Relaxed structures: P63/m Si3N4(10-10) on Fm-3m Li2Se(111)

3 cells of Si3N4(10-10) on 4 of Li2Se(111), with [1-210] along [1-21]; the film is strained by −3.3% and −4.0% in the plane and +2.7% along its normal. The learned potential PET-MAD placed the film on the substrate, for up to three pairs of terminations. DFT then relaxed up to 6 Å on each side of the interface, with the rest of the substrate held and the rest of the film rigid, and the same atoms of each slab alone.

The interface (48 Li, 72 N, 24 Se and 54 Si atoms), relaxed in r2SCAN+rVV10:
198
Lattice="0 7.292 0 -8.4201 0 0 0 0 53.76" pbc="T T F"
Li -8.418 0.001 7.33
Li -4.208 0.001 7.33
Li -6.313 3.648 7.33
Li -2.103 3.648 7.33
Se -6.314 1.215 8.003
Se -2.104 1.215 8.003
Se -8.419 4.861 8.003
Se -4.209 4.861 8.003
Li -8.416 2.435 8.9
Li -4.206 2.435 8.9
Li -6.311 6.081 8.9
Li -2.101 6.081 8.9
Li -6.316 1.214 10.592
Li -2.106 1.214 10.592
Li -4.211 4.86 10.592
Li -0.001 4.86 10.592
Se -4.213 2.43 11.463
Se -0.003 2.43 11.463
Se -6.318 6.076 11.463
Se -2.108 6.076 11.463
Li -4.21 0 12.304
Li 0 0 12.304
Li -6.315 3.646 12.304
Li -2.105 3.646 12.304
Li -4.21 2.431 14.023
Li 0 2.431 14.023
Li -6.315 6.077 14.023
Li -2.105 6.077 14.023
Se -4.21 0 14.883
Se 0 0 14.883
Se -6.315 3.646 14.883
Se -2.105 3.646 14.883
Li -6.315 1.215 15.742
Li -2.105 1.215 15.742
Li -4.21 4.861 15.742
Li 0 4.861 15.742
Li -4.21 0 17.461
Li 0 0 17.461
Li -6.315 3.646 17.461
Li -2.105 3.646 17.461
Se -6.315 1.215 18.32
Se -2.105 1.215 18.32
Se -4.21 4.861 18.32
Se 0 4.861 18.32
Li -4.21 2.431 19.179
Li 0 2.431 19.179
Li -6.315 6.077 19.179
Li -2.105 6.077 19.179
Li -6.315 1.215 20.898
Li -2.105 1.215 20.898
Li -4.21 4.861 20.898
Li 0 4.861 20.898
Se -4.21 2.391 21.718
Se 0 2.419 21.733
Se -6.318 6.103 21.805
Se -2.103 6.103 21.805
Li -4.21 7.278 22.525
Li 0 0.031 22.571
Li -6.299 3.627 22.576
Li -2.122 3.627 22.576
Li -4.212 2.502 24.299
Li -0.002 2.526 24.352
Li -6.494 5.972 24.455
Li -1.928 5.972 24.455
Se -6.277 3.647 25.007
Se -2.146 3.647 25.007
Se -0.002 0.113 25.363
Se -4.212 0.026 25.678
Li -4.212 4.533 26.405
Li -0.002 3.604 26.932
Li -5.746 2.735 27.127
Li -2.679 2.735 27.127
Si -0.002 6.826 27.585
Si -5.564 6.792 27.711
Si -2.861 6.791 27.711
N -6.998 5.937 27.939
N -1.426 5.937 27.939
N -4.212 3.309 28.227
N -4.212 5.89 28.161
N -7.057 3.295 28.343
N -1.368 3.295 28.343
N -5.632 0.992 28.482
N -2.793 0.992 28.482
N -0.002 0.89 28.588
Si -4.212 1.832 29.008
Si -7.059 1.807 29.053
Si -1.366 1.807 29.053
Si -7.018 4.674 29.244
Si -1.407 4.674 29.244
Si -4.212 4.591 29.313
N -0.002 4.927 30.231
N -5.627 4.817 30.272
N -2.798 4.817 30.272
N -4.213 1.942 30.723
N -7.02 1.904 30.765
N -1.405 1.904 30.765
Si -5.616 2.038 31.713
Si -2.809 2.038 31.713
Si -0.002 2.034 31.726
Si -5.619 4.979 32.004
Si -2.805 4.979 32.004
Si -0.002 4.996 31.977
N -7.019 5.791 32.511
N -4.212 5.786 32.511
N -1.406 5.791 32.511
N -5.612 3.417 32.714
N -2.812 3.417 32.714
N -0.002 3.431 32.703
N -5.612 0.788 32.862
N -2.813 0.788 32.862
N -0.002 0.794 32.883
Si -7.019 7.276 33.356
Si -4.212 7.276 33.356
Si -1.406 7.276 33.356
Si -5.616 3.161 34.426
Si -2.809 3.161 34.426
Si -0.002 3.161 34.426
N -7.019 2.372 34.961
N -4.212 2.372 34.961
N -1.406 2.372 34.961
N -7.019 7.041 35.061
N -4.213 7.041 35.061
N -1.406 7.041 35.061
N -5.615 4.674 35.222
N -2.809 4.674 35.222
N -0.002 4.674 35.222
Si -7.019 5.474 35.731
Si -4.212 5.474 35.731
Si -1.405 5.474 35.731
Si -7.019 1.101 36.104
Si -4.212 1.101 36.104
Si -1.405 1.101 36.104
N -5.616 1.161 37.084
N -2.809 1.161 37.084
N -0.002 1.161 37.084
N -7.019 5.631 37.456
N -4.212 5.631 37.456
N -1.406 5.631 37.456
Si -5.616 5.69 38.436
Si -2.809 5.69 38.436
Si -0.002 5.69 38.436
Si -5.616 1.317 38.809
Si -2.809 1.317 38.809
Si -0.002 1.317 38.809
N -7.019 2.117 39.319
N -4.213 2.117 39.319
N -1.406 2.117 39.319
N -5.616 7.042 39.48
N -2.809 7.042 39.48
N -0.003 7.042 39.48
N -5.616 4.419 39.578
N -2.809 4.419 39.578
N -0.002 4.419 39.578
Si -7.019 3.63 40.114
Si -4.212 3.63 40.114
Si -1.406 3.63 40.114
Si -5.616 6.807 41.185
Si -2.809 6.807 41.185
Si -0.002 6.807 41.185
N -7.019 5.991 41.634
N -4.213 5.991 41.634
N -1.406 5.991 41.634
N -7.019 3.325 41.816
N -4.212 3.325 41.816
N -1.406 3.325 41.816
N -5.616 0.952 42.168
N -2.809 0.952 42.168
N -0.003 0.952 42.168
Si -7.019 1.811 42.607
Si -4.212 1.811 42.607
Si -1.406 1.811 42.607
Si -7.019 4.734 42.765
Si -4.213 4.734 42.765
Si -1.406 4.734 42.765
N -5.616 4.803 43.698
N -2.809 4.803 43.698
N -0.003 4.803 43.698
N -7.018 2.062 44.403
N -4.211 2.062 44.403
N -1.404 2.062 44.403
Si -5.614 2.703 45.388
Si -2.807 2.703 45.388
Si 0 2.703 45.388
Si -5.617 5.352 45.353
Si -2.81 5.352 45.353
Si -0.004 5.352 45.353
N -7.021 6.34 45.478
N -4.214 6.34 45.478
N -1.407 6.34 45.478
Si -7.02 0.65 45.825
Si -4.213 0.65 45.825
Si -1.406 0.65 45.825
N -5.624 4.025 46.297
N -2.818 4.025 46.297
N -0.011 4.025 46.297
N -5.616 1.278 46.45
N -2.809 1.278 46.45
N -0.003 1.278 46.45

The strained slab of P63/m Si3N4(10-10) alone (72 N and 54 Si atoms), relaxed in r2SCAN+rVV10:
126
Lattice="0 7.292 0 -8.4201 0 0 0 0 32" pbc="T T F"
N -7.018 5.544 6.804
N -4.212 5.544 6.804
N -1.405 5.544 6.804
N -7.018 2.801 6.969
N -4.212 2.801 6.969
N -1.405 2.801 6.969
Si -5.615 6.189 7.399
Si -2.808 6.189 7.399
Si -0.002 6.189 7.399
N -5.615 0.487 7.774
N -2.808 0.487 7.774
N -0.002 0.487 7.774
Si -7.018 1.478 7.898
Si -4.212 1.478 7.898
Si -1.405 1.478 7.898
Si -7.018 4.119 7.869
Si -4.212 4.119 7.869
Si -1.405 4.119 7.87
N -5.615 4.742 8.861
N -2.809 4.742 8.861
N -0.001 4.742 8.861
N -7.018 1.981 9.575
N -4.212 1.981 9.575
N -1.405 1.981 9.575
Si -5.615 2.055 10.502
Si -2.808 2.055 10.502
Si -0.002 2.056 10.503
Si -5.615 4.979 10.652
Si -2.808 4.979 10.652
Si -0.002 4.98 10.652
N -7.018 5.839 11.106
N -4.212 5.839 11.106
N -1.405 5.839 11.106
N -5.615 3.466 11.457
N -2.808 3.466 11.457
N -0.001 3.466 11.457
N -5.615 0.802 11.646
N -2.808 0.802 11.646
N -0.002 0.802 11.646
Si -7.018 7.275 12.086
Si -4.212 7.275 12.086
Si -1.405 7.275 12.086
Si -5.615 3.16 13.157
Si -2.808 3.16 13.157
Si -0.001 3.16 13.157
N -7.018 2.371 13.692
N -4.212 2.371 13.692
N -1.405 2.371 13.692
N -7.019 7.04 13.791
N -4.212 7.04 13.791
N -1.405 7.04 13.791
N -5.615 4.673 13.953
N -2.808 4.673 13.953
N -0.001 4.673 13.953
Si -7.018 5.473 14.462
Si -4.211 5.473 14.462
Si -1.404 5.473 14.462
Si -7.018 1.1 14.835
Si -4.211 1.1 14.835
Si -1.405 1.1 14.835
N -5.615 1.16 15.815
N -2.808 1.16 15.815
N -0.001 1.16 15.815
N -7.018 5.63 16.186
N -4.212 5.63 16.186
N -1.405 5.63 16.186
Si -5.615 5.689 17.166
Si -2.808 5.689 17.166
Si -0.001 5.689 17.166
Si -5.615 1.316 17.54
Si -2.808 1.316 17.54
Si -0.002 1.316 17.54
N -7.018 2.116 18.049
N -4.212 2.116 18.049
N -1.405 2.116 18.049
N -5.615 7.041 18.21
N -2.809 7.041 18.21
N -0.002 7.041 18.21
N -5.615 4.418 18.308
N -2.808 4.418 18.308
N -0.002 4.418 18.308
Si -7.018 3.629 18.845
Si -4.212 3.629 18.845
Si -1.405 3.629 18.845
Si -5.615 6.806 19.915
Si -2.808 6.806 19.915
Si -0.001 6.806 19.915
N -7.019 5.99 20.364
N -4.212 5.99 20.364
N -1.405 5.99 20.364
N -7.018 3.325 20.546
N -4.212 3.325 20.546
N -1.405 3.325 20.546
N -5.615 0.951 20.898
N -2.808 0.951 20.898
N -0.002 0.951 20.898
Si -7.018 1.81 21.337
Si -4.212 1.81 21.337
Si -1.405 1.81 21.337
Si -7.019 4.733 21.496
Si -4.212 4.733 21.496
Si -1.405 4.733 21.496
N -5.615 4.801 22.428
N -2.809 4.801 22.428
N -0.002 4.801 22.428
N -7.017 2.061 23.133
N -4.21 2.061 23.133
N -1.403 2.061 23.133
Si -5.613 2.702 24.118
Si -2.806 2.702 24.118
Si 0.001 2.702 24.118
Si -5.616 5.351 24.084
Si -2.81 5.351 24.084
Si -0.003 5.351 24.084
N -7.02 6.339 24.208
N -4.213 6.339 24.208
N -1.406 6.339 24.208
Si -7.019 0.649 24.555
Si -4.212 0.649 24.555
Si -1.405 0.649 24.555
N -5.623 4.024 25.027
N -2.817 4.024 25.027
N -0.01 4.024 25.027
N -5.615 1.276 25.18
N -2.809 1.276 25.18
N -0.002 1.276 25.18
